Relaxed structures from a DFT study of an O vacancy near the interface of SiO2 on Si0.75Ge0.25(110) strained to Si

They can include metastable forms and reference structures, such as a clean host or a free molecule. Learned potentials proposed many of the starting structures, and made any amorphous part.

A periodic cell (Ge48H12O145Si256, charge +1, net moment 1 μB), relaxed in HSE06:
461
Lattice="10.8886 11.5491 0 -10.8886 11.5491 0 -0.1192 0.8476 31.2664" pbc="T T T"
Si 1.477 4.088 0.529
Si -9.553 11.824 0.457
Si 1.487 15.62 0.533
Si -2.956 6.055 0.62
Si -8.26 9.867 0.639
Si 1.478 11.846 0.631
Si 7.922 13.701 0.619
Si 2.784 17.596 0.63
Si 1.342 19.446 0.603
Si 2.839 6.013 0.71
Si 1.45 7.878 0.658
Si 2.711 9.86 0.727
Si -8.091 13.693 0.698
Si -2.985 13.687 0.661
Si -2.942 17.583 0.666
Si -4.21 8.013 0.829
Si -2.838 9.907 0.79
Si 8.064 9.878 0.819
Si 6.663 11.725 0.806
Si 2.887 13.726 0.765
Si 6.651 15.662 0.825
Si 6.72 8.001 0.889
Si -4.284 11.735 0.855
Si -4.242 15.652 0.86
Si -1.422 2.193 2.446
Si -0.013 4.11 2.439
Si -0.033 0.291 2.451
Si -1.425 6.011 2.452
Si -0.02 11.833 2.506
Si -1.416 13.73 2.467
Si 0.002 15.642 2.452
Si -1.412 17.539 2.48
Ge -0.01 7.934 2.566
Si -6.972 9.892 2.639
Si -1.374 9.908 2.607
Ge -0.019 19.476 2.578
Si -1.363 21.458 2.601
Si 4.002 6.02 2.734
Si 3.984 9.888 2.7
Si 5.357 11.772 2.746
Si -6.93 13.673 2.733
Si 3.965 17.598 2.672
Ge -5.547 7.989 2.766
Ge 5.371 7.967 2.822
Si -5.592 11.768 2.763
Si 4.04 13.702 2.771
Ge -5.554 15.618 2.807
Ge 5.356 15.673 2.788
Si 8.129 13.738 4.448
Si 1.256 4.147 4.474
Si -2.721 6.039 4.476
Si -9.688 11.803 4.501
Si 1.219 11.802 4.538
Si -2.76 13.72 4.462
Si 1.272 15.687 4.478
Si -2.723 17.561 4.492
Si 2.64 6.031 4.614
Si -4.105 7.939 4.646
Si 1.282 7.932 4.605
Ge -8.275 9.89 4.611
Ge -2.735 9.893 4.585
Ge 2.634 9.89 4.64
Ge 8.173 9.893 4.598
Si -4.146 11.821 4.598
Si 6.77 11.824 4.598
Ge -8.312 13.729 4.628
Ge 2.603 13.725 4.632
Si -4.076 15.646 4.648
Si 6.822 15.676 4.636
Si 2.644 17.581 4.589
Si 1.277 19.475 4.607
Si 6.815 7.929 4.683
Si -1.416 6.086 6.445
Si -0.064 0.234 6.48
Ge -1.448 2.162 6.461
Ge -0.046 4.145 6.48
Si 4.065 6.032 6.505
Si -0.046 7.973 6.541
Si -6.828 9.89 6.539
Si -5.452 11.795 6.55
Si -0.056 11.778 6.503
Si 5.448 11.795 6.547
Ge -1.446 13.7 6.473
Ge -0.037 15.68 6.484
Si 5.453 15.686 6.541
Si -1.414 17.615 6.454
Si 4.063 17.582 6.486
Si -0.052 19.512 6.54
Si -5.478 7.964 6.555
Si 5.421 7.96 6.578
Si -1.4 9.879 6.566
Si 4.073 9.888 6.564
Ge -6.837 13.743 6.572
Ge 4.065 13.744 6.58
Si -5.442 15.679 6.553
Si -1.393 21.426 6.578
Ge -2.78 6.061 8.41
Ge -9.562 11.812 8.444
Ge -2.78 17.602 8.417
Si 1.319 4.104 8.466
Ge 2.704 6.048 8.474
Si -4.158 8.004 8.507
Si 1.323 7.994 8.467
Si 6.737 8.001 8.53
Si -8.169 9.868 8.478
Si -2.757 9.893 8.487
Si 2.728 9.868 8.5
Si 8.132 9.892 8.495
Si -4.112 11.808 8.477
Ge 1.332 11.809 8.466
Si 6.781 11.809 8.478
Si -2.777 13.729 8.466
Si 8.111 13.734 8.456
Si -8.205 13.765 8.517
Si 2.691 13.762 8.523
Si -4.129 15.641 8.487
Si 1.322 15.647 8.47
Si 6.762 15.647 8.476
Ge 2.702 17.593 8.458
Si 1.32 19.539 8.46
Si -1.407 2.188 10.378
Si -0.019 4.085 10.399
Ge -1.351 6.064 10.386
Si 4.071 6.087 10.43
Si 0.013 8.022 10.426
Si -6.867 9.859 10.448
Si -1.384 9.899 10.403
Ge -5.495 11.812 10.433
Si -0.042 11.817 10.437
Ge 5.398 11.813 10.437
Si -1.407 13.733 10.39
Si -0.019 15.63 10.402
Ge 5.408 15.673 10.445
Ge -1.35 17.609 10.387
Si 4.068 17.635 10.413
Si 0.01 19.57 10.42
Si -1.384 21.449 10.406
Si -0.044 23.369 10.419
Si -5.469 7.986 10.464
Si 5.424 7.986 10.488
Si 4.027 9.859 10.469
Si -6.89 13.749 10.45
Si 4.002 13.749 10.456
Ge -5.481 15.67 10.456
Si 1.319 4.107 12.339
Si -9.546 11.809 12.338
Si -2.757 13.743 12.321
Si 8.132 13.748 12.308
Si 1.315 15.651 12.344
Ge 2.671 17.618 12.339
Ge -2.754 6.06 12.377
Ge 2.678 6.072 12.357
Si -4.148 7.998 12.419
Si 1.307 8.027 12.402
Si 6.742 7.999 12.446
Si -8.184 9.905 12.4
Ge -2.727 9.903 12.382
Si 2.708 9.903 12.422
Ge 8.16 9.906 12.384
Si -4.116 11.839 12.389
Si 1.343 11.806 12.358
Si 6.774 11.842 12.395
Si -8.213 13.74 12.383
Si 2.674 13.738 12.387
Si -4.106 15.646 12.408
Si 6.78 15.648 12.397
Ge -2.756 17.608 12.375
Si 1.304 19.576 12.392
Ge -1.357 2.23 14.235
Si 0.021 4.17 14.289
Si -1.351 6.076 14.301
Ge 4.11 6.077 14.338
Si -5.465 11.835 14.312
Si 5.42 11.834 14.319
Si -6.824 13.732 14.285
Si 4.056 13.726 14.292
Ge -1.365 13.77 14.258
Si -5.454 15.63 14.329
Si 5.423 15.628 14.312
Si 0.009 15.709 14.292
Si -1.355 17.622 14.293
Ge 4.102 17.625 14.316
Si -0.027 19.538 14.341
Ge 0.021 23.339 14.332
Si -5.458 8.044 14.38
Si -0.017 7.99 14.355
Si 5.436 8.046 14.419
Si -6.851 9.93 14.368
Si -1.397 9.87 14.373
Si 4.036 9.928 14.395
Ge 0.025 11.786 14.356
Si -1.401 21.422 14.372
Si 1.481 4.124 16.144
Si 1.463 15.659 16.147
Ge -2.805 6.069 16.192
Si -4.125 11.836 16.243
Si 6.765 11.839 16.246
Si -8.092 13.741 16.243
Si 6.749 15.65 16.239
Ge -2.798 17.62 16.187
Si 2.76 6.059 16.29
Si -2.799 9.921 16.26
Si 8.084 9.92 16.262
Si -9.511 11.872 16.307
Si 2.782 13.729 16.251
Ge -2.675 13.752 16.289
Ge 8.209 13.756 16.252
Si -4.133 15.651 16.265
Si 2.732 17.595 16.253
Ge 1.311 19.536 16.349
Si -4.191 8.035 16.376
Ge 1.32 7.987 16.371
Si 6.701 8.03 16.429
Si -8.173 9.938 16.352
Si 2.73 9.939 16.394
Si 1.365 11.858 16.351
Si -1.361 5.953 18.05
Si -1.35 17.51 18.038
Si 0.204 4.214 18.053
Si 0.211 15.766 18.075
Si -1.205 2.348 18.153
Si 4.074 6.008 18.241
Si -1.473 9.988 18.179
Si -5.438 11.808 18.192
Si 5.477 11.828 18.214
Si -6.758 13.749 18.195
Si 4.126 13.749 18.193
Si -1.197 13.895 18.203
Si -5.416 15.669 18.242
Si 5.462 15.668 18.205
Si 4.052 17.545 18.18
Si -0.216 19.551 18.244
Si -1.45 21.562 18.153
Si -0.003 23.395 18.226
Si -5.607 7.963 18.342
Si -0.221 7.989 18.254
Si -0.015 11.824 18.289
Si 5.319 7.973 18.45
Si -6.893 9.991 18.358
Si 4.03 10 18.405
O -2.287 17.087 19.33
O -2.261 5.504 19.364
H -7.685 13.734 19.365
H 3.21 13.742 19.371
O -2.205 14.337 19.433
O 8.662 14.307 19.382
O 1.06 4.347 19.473
O -4.46 11.742 19.516
O 6.471 11.806 19.535
O 1.063 15.92 19.495
O 3.132 5.976 19.588
O -2.368 10.12 19.563
O 8.589 10.214 19.563
O -10.024 11.623 19.609
O -4.468 15.655 19.599
O 6.411 15.657 19.561
O 3.145 17.529 19.55
O -7.771 10.288 19.74
O 0.871 11.587 19.661
O -4.814 7.696 19.784
O 3.16 10.309 19.784
Si -2.906 4.128 19.921
O 6.098 7.76 19.921
Si -2.891 15.715 19.941
Si 1.922 5.333 20.427
Si 1.949 16.911 20.425
Si 0.303 7.927 20.53
Si -3.48 10.872 20.452
Si 7.49 10.971 20.456
Si 0.311 19.5 20.518
Si -9.114 10.687 20.563
Si 1.798 10.653 20.604
O 1.027 6.545 21.005
O 1.127 9.242 21.001
O 1.074 18.143 20.997
O 1.063 20.855 21.011
H -1.008 7.978 21.201
H -1.003 19.502 21.194
Si -4.814 8.212 21.307
O -4.267 9.733 21.287
O 6.761 9.84 21.346
Si 6.244 8.322 21.421
O -2.629 4.117 21.491
O -2.832 11.907 21.509
O 8.124 11.982 21.548
O -2.574 15.791 21.499
O 2.501 4.492 21.67
O 2.543 16.094 21.677
O -8.929 11.511 21.938
O -6.297 8.244 21.976
O 1.986 11.432 22.003
O -3.954 7.235 22.291
O 4.859 8.387 22.253
O -3.683 18.974 22.39
O -7.707 13.657 22.611
O 3.06 13.664 22.571
O 4.977 15.477 22.594
O -5.913 15.583 22.577
Si 3.37 15.238 22.737
Si -7.5 15.256 22.734
Si -2.162 4.633 22.924
O -1.745 6.201 22.978
Si -3.209 12.397 22.998
O -4.255 13.618 23.005
Si -2.127 16.179 22.975
Si 7.795 12.428 23.055
Si -8.759 12.561 23.15
O 6.616 13.508 23.135
O -1.607 17.721 23.13
Si 2.078 12.535 23.175
O -0.874 3.812 23.43
Si -2.828 7.306 23.468
O -0.931 15.239 23.477
O 0.787 1.786 23.631
Si -6.48 8.352 23.58
O -2.525 8.899 23.631
O 0.687 13.208 23.647
Si -4.783 15.013 23.601
Si 6.102 14.951 23.641
Si -2.641 18.863 23.624
O -3.495 4.357 23.827
O -3.933 11.197 23.768
O -1.868 12.79 23.779
O 9.137 12.913 23.761
O -3.504 15.979 23.822
Si 4.717 8.455 23.855
O -7.736 9.281 23.95
O 7.287 11.182 23.954
O -2.204 20.428 23.99
Si -0.594 2.4 24.16
O -5.118 8.954 24.225
O 3.525 9.442 24.227
Si -0.697 13.805 24.191
O 4.093 18.429 24.196
H 0.386 21.077 24.205
O 2.962 4.089 24.261
O 2.959 15.601 24.269
O 4.298 6.969 24.356
Si -3.711 9.742 24.384
O -8.221 11.767 24.457
O 2.703 11.862 24.521
O 6.106 8.997 24.592
Si 7.516 9.785 24.649
H 0.654 9.091 24.721
O 0.957 9.991 24.836
O -3.074 6.875 25.031
Si -8.519 10.258 24.973
O -5.524 14.87 25.044
O 0.772 21.508 24.967
Si 2.506 10.358 25.076
O 5.358 14.835 25.084
O -3.055 18.369 25.122
Si -6.979 15.369 25.555
Si 3.901 15.363 25.57
Si 3.605 18.259 25.733
O -0.716 2.622 25.767
Si 3.591 6.709 25.793
O 1.983 6.964 25.775
O -0.79 14.032 25.8
O -3.333 9.942 25.938
O 2.002 18.497 25.851
O -0.614 7.159 26.126
O -0.618 18.617 26.173
O -1.855 4.912 26.337
O 3.975 5.241 26.334
Si -2.106 6.507 26.277
O 7.907 10.319 26.305
O 4.012 16.802 26.304
O -1.854 16.358 26.389
Si -2.087 17.945 26.354
O -8.034 10.031 26.501
H -4.22 12.274 26.508
H 6.232 12.384 26.507
O -7.602 14.242 26.509
O 3.259 14.25 26.531
O -6.526 7.865 26.554
O 2.919 10.177 26.647
O 4.231 7.833 26.741
Si -1.426 3.482 26.94
Si 0.805 7.028 26.892
Si 0.808 18.502 26.927
Si -4.128 10.897 26.99
Si -1.438 14.913 26.989
Si 6.555 11.119 27.15
O -5.595 10.293 27.192
Si -6.822 9.282 27.272
O 5.4 10.081 27.258
Si 4.007 9.268 27.414
O -2.788 7.06 27.625
O 8.146 14.34 27.607
O -9.476 12.831 27.726
O -2.772 14.293 27.669
O -2.775 18.553 27.679
O 0.926 5.733 27.821
O 1.403 12.809 27.799
O 0.92 17.192 27.832
O 1.037 8.282 27.874
Si 8.903 10.672 27.872
O 9.934 11.887 27.938
Si -8.22 13.819 27.925
Si 2.665 13.797 27.95
O 0.965 19.722 27.963
O -0.424 3.611 28.203
O -0.407 15.063 28.226
O -3.39 10.845 28.423
O 7.491 11.176 28.476
O -1.003 11.988 28.549
O -1.309 20.914 28.456
O 2.155 3.591 28.709
O -1.186 9.396 28.711
Si 0.802 4.47 28.798
O -7.052 8.879 28.823
Si -10.413 12.05 28.761
O -7.152 13.011 28.827
O 3.793 13.004 28.805
O 2.179 15.11 28.76
Si 0.798 15.945 28.825
O -3.53 4.949 28.874
O -3.562 16.47 28.921
Si -3.497 6.547 28.978
O 3.837 8.935 28.975
Si 0.555 12.085 28.967
Si -3.458 14.875 29.017
Si 7.462 14.908 28.977
Si -3.504 18.062 29.034
Si 0.241 20.677 29.008
O 1 22.094 28.981
O -5.008 7.123 29.07
Si 0.374 9.15 29.056
O 1.128 10.58 29.131
Si -1.945 10.777 29.086
O -4.975 14.357 29.097
O 5.951 14.362 29.069
O -4.995 18.696 29.109
Si -6.156 7.978 29.833
Si 4.755 7.973 29.922
Si -6.11 13.582 29.923
Si 4.814 13.595 29.913
O -10.488 12.725 30.238
O 0.559 4.906 30.331
O -2.611 6.96 30.28
O -2.602 14.464 30.336
O 8.321 14.493 30.295
O -2.604 18.479 30.321
O 0.669 12.839 30.394
O 0.54 16.391 30.355
O 0.501 8.477 30.512
O 0.233 20.152 30.524
O 3.729 18.535 30.628
O 3.774 6.95 30.693
O -2.05 10.871 30.688
O -5.403 8.981 30.845
H -7.425 10.704 30.774
O -5.404 12.427 30.795
O 5.529 12.424 30.76
O 5.515 8.974 30.922
H 3.543 10.744 30.861
O -6.943 14.565 30.898
O 3.988 14.559 30.903
H -5.312 16.544 30.989
H 5.57 16.556 30.963

A periodic cell (Ge48H12O145Si256), relaxed in HSE06:
461
Lattice="10.8886 11.5491 0 -10.8886 11.5491 0 -0.1192 0.8476 31.2664" pbc="T T T"
Si 8.156 9.948 0.52
Si 1.513 4.105 0.563
Si -2.915 6.085 0.634
Si 1.506 11.874 0.64
Si -2.968 13.721 0.644
Si 7.949 13.718 0.637
Si 1.517 15.645 0.562
Si -2.916 17.627 0.632
Si 2.87 6.043 0.681
Si 1.477 7.909 0.658
Si -8.135 9.882 0.75
Si 2.74 9.887 0.715
Si -9.343 11.887 0.715
Si 2.908 17.563 0.707
Si 1.534 19.426 0.712
Si -4.177 8.038 0.847
Si 6.757 8.072 0.792
Si -2.829 9.948 0.808
Si 6.677 11.746 0.791
Si -7.96 13.777 0.797
Si 2.91 13.757 0.785
Si -4.274 11.776 0.855
Si -4.207 15.696 0.865
Si 6.701 15.688 0.853
Si 0.018 0.31 2.536
Si -1.377 2.209 2.46
Si 0.026 4.131 2.464
Si -1.386 6.032 2.466
Si 0.007 11.858 2.512
Si -1.39 13.755 2.456
Si 0.024 15.672 2.459
Si -1.383 17.576 2.462
Si -1.332 21.482 2.452
Ge 0.022 7.961 2.571
Si -1.347 9.933 2.615
Ge 0.027 19.504 2.57
Si 4.055 6.067 2.702
Si -6.875 9.905 2.726
Si 4.015 9.906 2.69
Si 5.398 11.779 2.742
Si 4.063 17.581 2.734
Ge -5.476 7.991 2.811
Ge 5.441 8.01 2.761
Si -5.531 11.803 2.799
Si -6.819 13.742 2.806
Si 4.088 13.712 2.776
Ge -5.474 15.685 2.84
Ge 5.433 15.661 2.832
Si 1.301 4.174 4.486
Si -2.671 6.047 4.497
Ge 8.22 9.908 4.494
Si 1.249 11.819 4.539
Si -2.717 13.748 4.466
Si 8.179 13.742 4.463
Si 1.303 15.703 4.481
Si -2.67 17.601 4.491
Si 2.689 6.062 4.591
Si 1.312 7.952 4.607
Ge -2.691 9.911 4.604
Ge 2.665 9.907 4.63
Si -9.645 11.816 4.564
Si -4.089 11.845 4.623
Si 6.809 11.834 4.591
Ge 2.638 13.741 4.629
Ge -8.274 13.752 4.645
Si 2.675 17.598 4.599
Si 1.305 19.497 4.613
Si -4.045 7.947 4.683
Si 6.849 7.957 4.652
Ge -8.233 9.903 4.654
Si -4.01 15.688 4.674
Si 6.884 15.678 4.674
Si -0.029 0.241 6.519
Ge -1.406 2.17 6.475
Ge -0.005 4.157 6.491
Si -1.376 6.094 6.463
Si 4.098 6.052 6.492
Si -0.012 7.985 6.546
Si -0.023 11.794 6.506
Si 5.481 11.804 6.539
Ge -1.41 13.718 6.477
Ge -0.004 15.697 6.487
Si -1.374 17.639 6.457
Si 4.089 17.595 6.498
Si -0.016 19.532 6.547
Si -1.369 21.438 6.518
Si -5.444 7.972 6.573
Si 5.454 7.98 6.553
Si -6.792 9.901 6.572
Si -1.363 9.892 6.58
Si 4.099 9.902 6.556
Si -5.42 11.81 6.561
Ge -6.804 13.76 6.587
Ge 4.095 13.754 6.579
Si -5.408 15.699 6.556
Si 5.481 15.697 6.554
Ge -2.755 6.067 8.417
Ge -2.754 17.613 8.412
Si 1.348 4.113 8.475
Ge 2.731 6.058 8.462
Si -4.132 8.01 8.524
Si 1.35 8.003 8.47
Si 6.76 8.011 8.509
Si -8.139 9.875 8.503
Si -2.734 9.901 8.492
Si 2.753 9.877 8.492
Si 8.158 9.899 8.453
Ge -9.533 11.816 8.475
Si -4.088 11.818 8.487
Ge 1.358 11.819 8.467
Si 6.805 11.816 8.471
Si -2.754 13.741 8.463
Si 8.135 13.742 8.458
Si -8.178 13.773 8.528
Si 2.717 13.771 8.521
Si -4.105 15.653 8.489
Si 1.348 15.656 8.473
Si 6.784 15.655 8.488
Ge 2.725 17.604 8.466
Si 1.345 19.552 8.472
Si -1.392 2.191 10.383
Si -0.002 4.088 10.401
Ge -1.334 6.067 10.392
Si 4.088 6.092 10.42
Si 0.028 8.026 10.423
Si -1.368 9.904 10.407
Si -10.919 11.821 10.433
Ge -5.477 11.816 10.44
Si -0.027 11.822 10.43
Ge 5.417 11.815 10.429
Si -1.392 13.738 10.387
Si -0.002 15.634 10.399
Ge -1.335 17.614 10.389
Si 4.084 17.64 10.423
Si 0.025 19.575 10.423
Si -1.371 21.452 10.384
Si -5.451 7.989 10.476
Si 5.442 7.99 10.466
Si -6.846 9.862 10.47
Si 4.045 9.863 10.46
Si -6.872 13.753 10.46
Si 4.02 13.752 10.456
Ge -5.465 15.675 10.452
Ge 5.424 15.677 10.452
Si 1.326 4.105 12.342
Ge 2.684 6.071 12.342
Si 1.352 11.806 12.349
Si -2.75 13.744 12.314
Si 8.139 13.746 12.309
Si 1.325 15.651 12.341
Ge 2.68 17.619 12.343
Ge -2.745 6.058 12.378
Si -4.138 7.996 12.432
Si 1.315 8.027 12.398
Si 6.75 7.996 12.426
Si -8.176 9.902 12.413
Ge -2.72 9.903 12.382
Si 2.716 9.903 12.408
Ge 8.169 9.903 12.367
Si -9.54 11.805 12.351
Si -4.107 11.839 12.397
Si 6.783 11.839 12.39
Si -8.208 13.737 12.385
Si 2.684 13.737 12.382
Si -4.1 15.645 12.404
Si 6.789 15.647 12.404
Ge -2.746 17.606 12.376
Si 1.311 19.575 12.399
Ge -1.36 2.22 14.239
Ge -1.362 13.768 14.246
Si 0.016 4.158 14.286
Si -1.35 6.068 14.3
Ge 4.106 6.071 14.324
Si -0.02 7.985 14.345
Si -5.467 11.828 14.315
Ge 0.023 11.783 14.339
Si 5.425 11.829 14.312
Si -6.83 13.722 14.29
Si 4.061 13.722 14.289
Si -5.462 15.622 14.315
Si 5.427 15.623 14.316
Si 0.014 15.705 14.284
Si -1.353 17.616 14.301
Ge 4.103 17.619 14.323
Si -0.024 19.533 14.346
Ge 0.02 23.331 14.339
Si -5.457 8.038 14.389
Si 5.433 8.039 14.387
Si -6.853 9.922 14.383
Si -1.398 9.866 14.372
Si 4.038 9.924 14.379
Si -1.402 21.415 14.365
Si 1.465 4.104 16.142
Si 1.461 15.651 16.139
Ge -2.808 6.06 16.187
Si -4.13 11.828 16.244
Si 6.761 11.829 16.243
Si -8.107 13.721 16.245
Si 2.783 13.722 16.245
Si -4.145 15.64 16.244
Si 6.746 15.641 16.245
Ge -2.811 17.608 16.19
Si 2.733 6.041 16.262
Si -2.809 9.911 16.256
Si 8.079 9.911 16.256
Si -9.529 11.852 16.325
Si 1.361 11.853 16.326
Ge -2.684 13.745 16.268
Ge 8.207 13.745 16.258
Si 2.727 17.588 16.257
Si -4.196 8.022 16.386
Ge 1.307 7.977 16.358
Si 6.69 8.023 16.388
Si -8.179 9.926 16.367
Si 2.715 9.929 16.365
Ge 1.3 19.525 16.361
Si -1.367 5.94 18.045
Si -1.374 17.488 18.05
Si 0.197 4.2 18.06
Si 0.191 15.75 18.056
Si -1.212 2.331 18.166
Si 4.043 5.984 18.2
Si -0.234 7.981 18.243
Si -1.483 9.982 18.171
Si -5.437 11.797 18.199
Si 5.458 11.801 18.202
Si -6.77 13.731 18.19
Si 4.122 13.732 18.191
Si -1.216 13.882 18.179
Si -5.438 15.654 18.207
Si 5.452 15.656 18.21
Si 4.041 17.534 18.19
Si -0.241 19.529 18.248
Si -1.484 21.534 18.174
Si -0.026 23.367 18.249
Si -0.029 11.819 18.25
Si -5.61 7.948 18.361
Si 5.281 7.949 18.369
Si -6.892 9.98 18.371
Si 4.003 9.982 18.37
O -2.278 5.496 19.35
H -7.691 13.725 19.363
H 3.2 13.726 19.364
O -2.229 14.306 19.408
O 8.645 14.299 19.381
O -2.278 17.045 19.36
O 1.049 4.341 19.478
O -4.461 11.735 19.523
O 6.43 11.743 19.531
O 1.049 15.894 19.47
O 3.119 17.516 19.549
O 3.124 5.954 19.562
O -2.359 10.134 19.563
O 8.534 10.15 19.569
O -10.031 11.593 19.619
O 0.859 11.594 19.616
O -4.49 15.641 19.559
O 6.398 15.648 19.566
O -7.763 10.288 19.748
O 3.13 10.292 19.745
O -4.816 7.681 19.799
O 6.078 7.692 19.808
Si -2.917 4.122 19.923
Si -2.923 15.674 19.937
Si 1.917 5.334 20.424
Si 1.919 16.885 20.413
Si 0.287 7.93 20.517
Si -3.475 10.872 20.462
Si 7.418 10.884 20.472
Si 0.284 19.474 20.522
Si -9.118 10.656 20.573
Si 1.776 10.659 20.57
O 1.029 6.559 20.984
O 1.088 9.26 20.977
O 1.031 18.104 20.987
O 1.081 20.807 20.98
H -1.026 7.962 21.186
H -1.026 19.497 21.198
Si -4.792 8.198 21.325
Si 6.109 8.208 21.334
O -4.253 9.721 21.288
O 6.647 9.73 21.3
O -2.629 4.122 21.486
O -2.839 11.904 21.526
O 8.046 11.91 21.548
O -2.678 15.691 21.506
O 2.484 4.517 21.683
O 2.501 16.057 21.657
O 1.955 11.465 21.946
O -6.266 8.222 22.012
O 4.643 8.232 22.031
O -8.94 11.458 21.953
O -3.905 7.226 22.287
O -3.893 18.788 22.298
O -7.826 13.65 22.578
O 3.062 13.655 22.596
O -5.969 15.517 22.611
O 4.939 15.508 22.576
Si 3.342 15.237 22.734
Si -7.565 15.232 22.752
Si -2.179 4.6 22.938
O -1.719 6.159 23.004
Si -3.22 12.371 23.026
O -4.315 13.546 23.047
Si -2.213 16.133 22.966
O -1.738 17.687 23.048
Si 7.681 12.375 23.053
O 6.579 13.545 23.077
Si -8.829 12.527 23.157
Si 2.059 12.524 23.159
O -0.973 15.237 23.449
O -0.942 3.719 23.454
Si -2.794 7.278 23.482
Si -2.805 18.821 23.511
O 0.682 1.685 23.631
Si -6.454 8.346 23.615
Si 4.464 8.338 23.637
O 0.673 13.219 23.631
Si -4.85 14.942 23.642
Si 6.065 14.969 23.62
O -2.476 8.869 23.661
O -2.464 20.404 23.712
O -3.538 4.382 23.811
O -3.903 11.143 23.786
O 7.033 11.147 23.844
O -1.888 12.798 23.806
O 9.017 12.83 23.806
O -3.564 15.903 23.852
O -7.663 9.326 23.987
O 3.231 9.293 23.995
Si -0.691 2.297 24.187
O 4.112 6.866 24.234
Si -0.707 13.819 24.185
O 4.05 18.441 24.231
O 2.885 4.031 24.281
O -5.064 8.89 24.255
O 5.839 8.907 24.292
O 2.918 15.628 24.255
Si -3.67 9.699 24.418
Si 7.243 9.699 24.479
O -8.229 11.797 24.475
O 2.663 11.779 24.466
H 0.399 9.179 24.833
O 0.8 10.046 24.838
H 0.394 20.744 24.808
O 0.793 21.613 24.839
O -3.059 6.858 25.044
Si -8.503 10.282 24.984
Si 2.394 10.266 24.979
O -5.614 14.782 25.074
O 5.321 14.878 25.064
O -3.105 18.386 25.064
Si -7.064 15.315 25.582
Si 3.862 15.386 25.555
O -0.759 2.558 25.794
Si 3.593 6.684 25.761
O -0.771 14.082 25.79
Si 3.565 18.289 25.773
O 1.993 6.955 25.86
O 1.976 18.601 25.925
O -3.309 9.922 25.974
O 7.619 9.908 26.038
O -0.598 7.161 26.134
O -0.628 18.67 26.104
O -1.83 4.899 26.327
O 3.958 5.209 26.316
Si -2.081 6.493 26.284
O -1.86 16.413 26.323
O 3.934 16.815 26.318
Si -2.108 18.006 26.284
O -8.02 10.038 26.518
O 2.883 10.026 26.508
H -4.218 12.262 26.478
O -7.742 14.215 26.543
O 3.225 14.261 26.503
O 4.354 7.823 26.604
O -6.514 7.866 26.586
H 6.758 12.236 26.626
Si 0.802 7.05 26.944
Si -1.43 3.466 26.954
Si -4.117 10.9 26.997
Si -1.431 14.99 26.956
Si 0.743 18.643 26.967
Si 6.804 10.852 27.094
O -5.578 10.289 27.221
O 5.323 10.255 27.189
Si -6.815 9.288 27.297
Si 4.079 9.265 27.287
O -2.751 7.058 27.635
O -2.748 14.335 27.641
O 8.133 14.366 27.629
O -2.744 18.571 27.652
O 1.373 12.888 27.819
O 0.88 5.795 27.929
O 1.006 8.333 27.886
O -9.638 12.859 27.917
Si 2.641 13.872 27.942
O 0.796 19.956 27.891
Si -8.329 13.814 27.987
O 0.867 17.398 27.962
O -0.434 3.637 28.218
O -0.408 15.193 28.195
O -3.39 10.9 28.437
O 7.434 10.799 28.583
O -1.008 12.048 28.577
O 2.137 3.635 28.741
O -1.193 9.451 28.734
O 2.17 15.23 28.693
Si 0.775 4.492 28.849
O 3.857 8.887 28.848
O 3.749 13.092 28.826
Si 0.791 16.058 28.834
O -3.503 4.977 28.919
O -7.043 8.879 28.852
O 9.735 12.014 28.94
O -7.203 13.04 28.862
O -3.578 16.485 28.893
Si -3.459 6.572 28.995
Si 0.552 12.141 28.985
Si -3.461 14.893 28.985
Si 7.466 14.932 28.994
Si -3.475 18.077 28.998
O -4.963 7.165 29.084
Si 0.371 9.205 29.068
O 1.127 10.635 29.139
Si -1.947 10.834 29.105
Si -10.435 12.13 29.125
O -4.972 14.344 29.054
O 5.945 14.424 29.09
O -4.962 18.707 29.092
O -1.305 20.984 29.145
Si 0.292 20.743 29.19
O 1.04 22.177 29.241
Si 8.768 10.801 29.475
Si -6.123 7.992 29.856
Si 4.762 7.99 29.852
Si -6.116 13.612 29.914
Si 4.801 13.654 29.911
O -2.571 6.994 30.296
O -2.61 14.488 30.314
O 8.325 14.505 30.311
O -2.568 18.455 30.297
O 0.544 4.879 30.401
O 0.677 12.886 30.417
O 0.562 16.41 30.395
O 0.504 8.53 30.526
O -10.212 12.911 30.518
O 3.778 6.981 30.649
O 0.605 19.982 30.569
O -2.045 10.924 30.707
O 3.8 18.523 30.664
H 3.562 10.761 30.84
O -5.401 12.467 30.803
O 5.506 12.486 30.772
O -5.38 9.001 30.874
O 5.499 9 30.869
H -7.321 10.758 30.869
O -6.891 14.622 30.91
O 3.989 14.63 30.909
H -5.304 16.588 31.017
H 5.601 16.574 31.008
